Relaxed structures from a DFT study of Ti(CH3)Cl adsorbed on N/Ti-terminated TiN(100)

They can include metastable forms and reference structures, such as a clean host or a free molecule. Learned potentials proposed many of the starting structures, and made any amorphous part.

A slab (CClH3N48Ti49), relaxed in rev-vdW-DF2 with the first 48 atoms held:
102
Lattice="10.7848 0 0 -4.148 9.9552 0 0 0 22.5" pbc="T T F"
N 0.01 0 6
Ti 2.084 0.415 6
N 4.158 0.83 6
Ti 6.232 1.244 6
N 8.306 1.659 6
Ti -0.405 2.074 6
N 1.669 2.489 6
Ti 3.743 2.904 6
N 5.817 3.318 6
Ti 7.891 3.733 6
N -0.82 4.148 6
Ti 1.254 4.563 6
N 3.328 4.978 6
Ti 5.402 5.392 6
N 7.476 5.807 6
Ti -1.234 6.222 6
N 0.84 6.637 6
Ti 2.914 7.052 6
N 4.988 7.466 6
Ti 7.062 7.881 6
N -1.649 8.296 6
Ti 0.425 8.711 6
N 2.499 9.126 6
Ti 4.573 9.54 6
Ti 0.01 0 8.115
N 2.084 0.415 8.115
Ti 4.158 0.83 8.115
N 6.232 1.244 8.115
Ti 8.306 1.659 8.115
N -0.405 2.074 8.115
Ti 1.669 2.489 8.115
N 3.743 2.904 8.115
Ti 5.817 3.318 8.115
N 7.891 3.733 8.115
Ti -0.82 4.148 8.115
N 1.254 4.563 8.115
Ti 3.328 4.978 8.115
N 5.402 5.392 8.115
Ti 7.476 5.807 8.115
N -1.234 6.222 8.115
Ti 0.84 6.637 8.115
N 2.914 7.052 8.115
Ti 4.988 7.466 8.115
N 7.062 7.881 8.115
Ti -1.649 8.296 8.115
N 0.425 8.711 8.115
Ti 2.499 9.126 8.115
N 4.573 9.54 8.115
Ti 2.085 0.405 10.218
N 4.159 0.828 10.239
Ti 6.233 1.245 10.21
N 8.306 1.66 10.24
Ti -0.404 2.083 10.219
N 1.67 2.492 10.241
Ti 3.739 2.905 10.209
N 5.818 3.318 10.239
Ti 7.902 3.752 10.226
Ti 1.231 4.582 10.231
N 3.329 4.978 10.24
Ti 5.425 5.399 10.226
N 7.479 5.809 10.248
Ti 2.893 7.046 10.224
N 4.988 7.467 10.241
Ti 7.084 7.867 10.229
Ti 0.417 8.688 10.23
N 2.499 9.126 10.239
Ti 4.578 9.538 10.21
N -4.138 9.953 10.241
N -0.82 4.15 10.253
Ti -1.238 6.221 10.325
N 0.835 6.635 10.252
N -1.648 8.294 10.253
Ti 10.779 0.003 12.233
Ti 4.173 0.842 12.23
Ti 8.293 1.648 12.231
Ti 1.685 2.485 12.232
Ti 5.816 3.303 12.229
Ti 3.345 4.962 12.225
Ti 4.976 7.48 12.228
Ti 2.502 9.145 12.227
Ti -0.803 4.061 12.302
Ti 7.391 5.79 12.327
Ti 0.921 6.652 12.348
Ti -1.661 8.384 12.302
N 2.085 0.426 12.393
N 6.234 1.245 12.382
N -0.404 2.063 12.393
N 3.746 2.902 12.378
N 7.88 3.709 12.357
N 1.275 4.543 12.363
N 5.375 5.385 12.364
N -1.242 6.22 12.373
N 2.933 7.058 12.38
N 7.044 7.899 12.357
N 0.439 8.739 12.364
N 4.572 9.542 12.379
Ti -1.195 6.229 14.249
C 0.768 6.618 14.81
H 1.844 6.827 14.778
Cl 7.424 5.795 14.986
H 0.641 5.659 15.381
H 0.292 7.453 15.392

A slab (CClH3N48Ti49, net moment 0.7 μB), relaxed in rev-vdW-DF2 with the first 48 atoms held:
102
Lattice="10.7848 0 0 -4.148 9.9552 0 0 0 22.5" pbc="T T F"
N 0.01 0 6
Ti 2.084 0.415 6
N 4.158 0.83 6
Ti 6.232 1.244 6
N 8.306 1.659 6
Ti -0.405 2.074 6
N 1.669 2.489 6
Ti 3.743 2.904 6
N 5.817 3.318 6
Ti 7.891 3.733 6
N -0.82 4.148 6
Ti 1.254 4.563 6
N 3.328 4.978 6
Ti 5.402 5.392 6
N 7.476 5.807 6
Ti -1.234 6.222 6
N 0.84 6.637 6
Ti 2.914 7.052 6
N 4.988 7.466 6
Ti 7.062 7.881 6
N -1.649 8.296 6
Ti 0.425 8.711 6
N 2.499 9.126 6
Ti 4.573 9.54 6
Ti 0.01 0 8.115
N 2.084 0.415 8.115
Ti 4.158 0.83 8.115
N 6.232 1.244 8.115
Ti 8.306 1.659 8.115
N -0.405 2.074 8.115
Ti 1.669 2.489 8.115
N 3.743 2.904 8.115
Ti 5.817 3.318 8.115
N 7.891 3.733 8.115
Ti -0.82 4.148 8.115
N 1.254 4.563 8.115
Ti 3.328 4.978 8.115
N 5.402 5.392 8.115
Ti 7.476 5.807 8.115
N -1.234 6.222 8.115
Ti 0.84 6.637 8.115
N 2.914 7.052 8.115
Ti 4.988 7.466 8.115
N 7.062 7.881 8.115
Ti -1.649 8.296 8.115
N 0.425 8.711 8.115
Ti 2.499 9.126 8.115
N 4.573 9.54 8.115
Ti 2.086 0.417 10.207
N 4.157 0.827 10.234
Ti 6.228 1.245 10.21
N 8.306 1.659 10.239
Ti -0.405 2.081 10.209
N 1.666 2.487 10.236
Ti 3.741 2.907 10.216
Ti 7.88 3.758 10.22
N -0.82 4.148 10.239
Ti 1.259 4.561 10.214
Ti -1.254 6.215 10.226
N 0.841 6.637 10.242
Ti 2.944 7.045 10.231
Ti 7.042 7.856 10.242
N -1.652 8.296 10.241
Ti 0.43 8.711 10.208
N 2.499 9.123 10.235
Ti 4.574 9.516 10.226
N -4.137 9.954 10.241
N 5.816 3.324 10.255
N 3.333 4.979 10.261
N 7.473 5.807 10.254
N 4.989 7.464 10.251
Ti 5.41 5.412 10.355
Ti 0.028 0.014 12.228
Ti 4.143 0.822 12.226
Ti 8.318 1.661 12.224
Ti 1.664 2.471 12.229
Ti -0.805 4.133 12.23
Ti 0.833 6.646 12.229
Ti -1.644 8.313 12.231
Ti 2.472 9.137 12.22
Ti 5.814 3.237 12.26
N 7.898 3.715 12.346
Ti 3.253 4.93 12.288
Ti 7.573 5.811 12.324
Ti 4.96 7.551 12.342
N 2.083 0.414 12.38
N 6.227 1.242 12.383
N -0.406 2.072 12.378
N 3.73 2.881 12.368
N 1.251 4.555 12.387
N 5.404 5.397 12.433
N -1.204 6.228 12.366
N 2.892 7.059 12.368
N 7.086 7.912 12.376
N 0.423 8.711 12.378
N 4.567 9.574 12.364
Ti 5.482 5.652 14.327
H 4.262 8.454 14.506
C 4.684 7.494 14.836
Cl 7.658 5.417 15.048
H 3.839 6.917 15.299
H 5.439 7.719 15.617
